Relaxed structures: I41md TaP(001) on Pna21 MgSiN2(100)

6 cells of TaP(001) on 2 of MgSiN2(100), with [010] along [010]; the film is strained by −0.1% and −2.9% in the plane and +1.6% along its normal. The learned potential PET-MAD placed the film on the substrate, for up to three pairs of terminations. DFT then relaxed up to 6 Å on each side of the interface, with the rest of the substrate held and the rest of the film rigid, and the same atoms of each slab alone.

The interface (28 Mg, 56 N, 30 P, 28 Si and 30 Ta atoms), relaxed in r2SCAN+rVV10:
172
Lattice="0 6.4453 0 -9.9478 0 0 0 0 44.8" pbc="T T F"
N -9.553 5.487 6.699
N -4.579 5.487 6.699
Mg -7.543 5.611 6.746
Mg -2.569 5.611 6.746
N -9.253 2.598 7.046
N -4.279 2.598 7.046
Si -7.636 2.469 7.261
Si -2.662 2.469 7.261
N -6.752 3.856 7.49
N -1.778 3.856 7.49
Mg -4.978 0.757 7.597
Mg -0.004 0.757 7.597
Si -4.991 4.114 7.552
Si -0.017 4.114 7.552
N -7.063 0.973 7.796
N -2.089 0.973 7.796
N -9.584 4.202 9.319
N -4.61 4.202 9.319
Si -7.539 0.785 9.525
Si -2.565 0.785 9.525
Mg -7.463 4.057 9.496
Mg -2.489 4.057 9.496
N -9.252 0.611 9.612
N -4.278 0.611 9.612
N -6.755 5.838 10.14
N -1.781 5.838 10.14
Si -5.024 5.625 10.234
Si -0.05 5.625 10.234
Mg -4.976 2.423 10.298
Mg -0.002 2.423 10.298
N -7.082 2.216 10.43
N -2.108 2.216 10.43
N -9.565 5.444 11.926
N -4.591 5.444 11.926
Si -7.525 2.414 12.129
Si -2.551 2.414 12.129
Mg -7.463 5.654 12.058
Mg -2.489 5.654 12.058
N -9.254 2.606 12.242
N -4.28 2.606 12.242
N -6.767 3.839 12.756
N -1.793 3.839 12.756
Mg -4.976 0.792 12.94
Mg -0.003 0.792 12.94
Si -5.038 4.031 12.869
Si -0.065 4.031 12.869
N -7.078 1.001 13.072
N -2.104 1.001 13.072
N -9.565 4.224 14.556
N -4.591 4.224 14.556
Mg -7.463 4.014 14.688
Mg -2.489 4.014 14.688
Si -7.525 0.809 14.76
Si -2.551 0.809 14.76
N -9.254 0.616 14.872
N -4.28 0.616 14.872
N -6.767 5.829 15.386
N -1.793 5.829 15.386
Si -5.038 5.637 15.499
Si -0.065 5.637 15.499
Mg -4.976 2.431 15.571
Mg -0.003 2.431 15.571
N -7.078 2.221 15.702
N -2.104 2.221 15.702
N -9.565 5.444 17.187
N -4.591 5.444 17.187
Mg -7.463 5.654 17.319
Mg -2.489 5.654 17.319
Si -7.525 2.414 17.39
Si -2.551 2.414 17.39
N -9.254 2.606 17.503
N -4.28 2.606 17.503
N -6.767 3.839 18.017
N -1.793 3.839 18.017
Si -5.038 4.031 18.13
Si -0.065 4.031 18.13
Mg -4.976 0.792 18.201
Mg -0.003 0.792 18.201
N -7.078 1.001 18.333
N -2.104 1.001 18.333
N -9.56 4.216 19.811
N -4.59 4.24 19.788
Mg -2.483 4.007 19.942
Si -2.531 0.814 20.027
Mg -7.474 4.04 19.965
N -9.252 0.601 20.139
N -4.271 0.641 20.121
Si -7.529 0.814 20.054
Mg -5.034 2.45 20.745
Si -5.037 5.65 20.719
N -6.771 5.842 20.709
N -1.792 5.82 20.651
Si -0.061 5.617 20.761
Mg -9.875 2.43 20.869
N -7.105 2.249 21.016
N -2.032 2.226 20.964
N -4.528 5.431 22.347
N -9.604 5.382 22.454
Si -2.578 2.421 22.616
N -4.276 2.648 22.592
Mg -2.466 5.545 22.592
Si -7.468 2.387 22.77
N -9.221 2.505 22.84
Mg -7.476 5.633 22.766
Mg -4.724 0.793 23.249
Si -4.929 4.059 23.31
Mg -0.21 0.719 23.445
N -6.675 3.815 23.448
N -1.839 3.765 23.415
Si -0.055 3.971 23.53
N -2.379 0.947 23.552
N -6.82 1.006 23.661
Ta -2.696 0.717 25.545
Ta -2.827 4.121 25.544
Ta -6.351 0.751 25.587
Ta -6.128 4.137 25.634
Ta -9.474 4.061 26.037
Ta -9.43 0.852 26.161
P -4.476 2.383 26.473
P -4.48 5.694 26.612
P -7.688 2.49 26.721
P -1.292 2.463 26.674
P -7.748 5.618 26.787
P -1.238 5.63 26.75
Ta -4.489 0.843 28.544
Ta -1.194 0.829 28.639
Ta -4.49 4.037 28.561
Ta -1.211 4.039 28.649
Ta -7.795 0.827 28.673
Ta -7.769 4.043 28.684
P -9.469 2.44 29.618
P -6.115 2.429 29.598
P -2.86 2.433 29.589
P -9.47 5.651 29.627
P -6.113 5.664 29.601
P -2.862 5.662 29.592
Ta -7.806 2.437 31.499
Ta -4.49 2.437 31.499
Ta -1.174 2.437 31.499
Ta -7.806 5.66 31.499
Ta -4.49 5.66 31.499
Ta -1.174 5.66 31.499
P -9.463 0.827 32.476
P -6.147 0.827 32.476
P -2.831 0.827 32.476
P -9.463 4.049 32.476
P -6.147 4.049 32.476
P -2.831 4.049 32.476
Ta -9.458 2.436 34.374
Ta -6.142 2.436 34.374
Ta -2.827 2.436 34.374
Ta -9.458 5.659 34.374
Ta -6.142 5.659 34.374
Ta -2.827 5.659 34.374
P -7.801 0.825 35.357
P -4.485 0.825 35.357
P -1.169 0.825 35.357
P -7.801 4.048 35.357
P -4.485 4.048 35.357
P -1.169 4.048 35.357
Ta -9.456 0.818 37.29
Ta -6.14 0.818 37.29
Ta -2.824 0.818 37.29
Ta -9.456 4.04 37.29
Ta -6.14 4.04 37.29
Ta -2.824 4.04 37.29
P -7.801 2.432 38.245
P -4.485 2.432 38.245
P -1.169 2.432 38.245
P -7.801 5.654 38.245
P -4.485 5.654 38.245
P -1.169 5.654 38.245

The strained slab of I41md TaP(001) alone (30 P and 30 Ta atoms), relaxed in r2SCAN+rVV10:
60
Lattice="0 6.4453 0 -9.9478 0 0 0 0 25.6" pbc="T T F"
Ta -9.459 0.807 6.534
Ta -6.143 0.807 6.534
Ta -2.826 0.807 6.534
Ta -9.459 4.029 6.534
Ta -6.142 4.029 6.534
Ta -2.827 4.029 6.533
P -7.801 2.418 7.4
P -4.485 2.418 7.401
P -1.169 2.418 7.401
P -7.801 5.641 7.4
P -4.485 5.641 7.401
P -1.169 5.641 7.401
Ta -7.8 0.807 9.328
Ta -4.484 0.807 9.328
Ta -1.169 0.807 9.328
Ta -7.8 4.03 9.328
Ta -4.484 4.029 9.328
Ta -1.169 4.03 9.328
P -9.458 2.418 10.308
P -6.143 2.418 10.308
P -2.827 2.418 10.308
P -9.458 5.641 10.308
P -6.143 5.641 10.308
P -2.827 5.641 10.308
Ta -7.801 2.418 12.193
Ta -4.485 2.418 12.193
Ta -1.169 2.418 12.193
Ta -7.801 5.641 12.193
Ta -4.485 5.641 12.193
Ta -1.169 5.641 12.193
P -9.457 0.808 13.17
P -6.141 0.808 13.17
P -2.826 0.808 13.17
P -9.457 4.03 13.17
P -6.141 4.03 13.17
P -2.826 4.03 13.17
Ta -9.453 2.417 15.068
Ta -6.137 2.417 15.068
Ta -2.821 2.417 15.068
Ta -9.453 5.64 15.068
Ta -6.137 5.64 15.068
Ta -2.821 5.64 15.068
P -7.795 0.806 16.052
P -4.479 0.806 16.052
P -1.163 0.806 16.052
P -7.795 4.029 16.052
P -4.479 4.029 16.052
P -1.163 4.029 16.052
Ta -9.45 0.799 17.984
Ta -6.134 0.799 17.984
Ta -2.818 0.799 17.984
Ta -9.45 4.021 17.984
Ta -6.134 4.021 17.984
Ta -2.818 4.021 17.984
P -7.795 2.413 18.939
P -4.479 2.413 18.939
P -1.163 2.413 18.939
P -7.795 5.635 18.939
P -4.479 5.635 18.939
P -1.163 5.635 18.939
